Relaxed crystal structures

CsCo2In9 (P6/mmm), relaxed in r2SCAN:
{"group": "P6/mmm", "cell": {"a": 8.801, "c": 4.3}, "sites": [["Cs", "1a", 0, 0, 0], ["Co", "2c", "1/3", "2/3", 0], ["In", "3f", 0.5, 0, 0], ["In", "6m", 0.2123, 0.4246, 0.5]]}

Sc3RuIn2 (P-3m1), no spin, relaxed in r2SCAN:
{"group": "P-3m1", "cell": {"a": 4.816, "c": 5.979}, "sites": [["Ru", "1a", 0, 0, 0], ["In", "2d", "1/3", "2/3", 0.3221], ["Sc", "1b", 0, 0, 0.5], ["Sc", "2d", "1/3", "2/3", 0.8431]]}

Yb3AgIn2 (P-3m1), relaxed in r2SCAN:
{"group": "P-3m1", "cell": {"a": 5.259, "c": 6.476}, "sites": [["Ag", "1a", 0, 0, 0], ["In", "2d", "1/3", "2/3", 0.3389], ["Yb", "1b", 0, 0, 0.5], ["Yb", "2d", "1/3", "2/3", 0.8419]]}

LiYb2ZnIn2 (P-6m2), relaxed in r2SCAN:
{"group": "P-6m2", "cell": {"a": 4.781, "c": 7.1}, "sites": [["Li", "1a", 0, 0, 0], ["Yb", "2h", "1/3", "2/3", 0.2539], ["Zn", "1f", "2/3", "1/3", 0.5], ["In", "1b", 0, 0, 0.5], ["In", "1e", "2/3", "1/3", 0]]}

LiYb2ZnSnSb (P3m1), no spin, relaxed in r2SCAN:
{"group": "P3m1", "cell": {"a": 4.622, "c": 7.529}, "sites": [["Yb", "1a", 0, 0, 0], ["Yb", "1a", 0, 0, 0.4997], ["Sb", "1b", "1/3", "2/3", 0.2335], ["Li", "1c", "2/3", "1/3", 0.2887], ["Zn", "1b", "1/3", "2/3", 0.7947], ["Sn", "1c", "2/3", "1/3", 0.7287]]}

LiEu2ZnIn2 (P-6m2), relaxed in r2SCAN:
{"group": "P-6m2", "cell": {"a": 4.89, "c": 7.593}, "sites": [["Li", "1a", 0, 0, 0], ["Eu", "2h", "1/3", "2/3", 0.2577], ["Zn", "1f", "2/3", "1/3", 0.5], ["In", "1b", 0, 0, 0.5], ["In", "1e", "2/3", "1/3", 0]]}
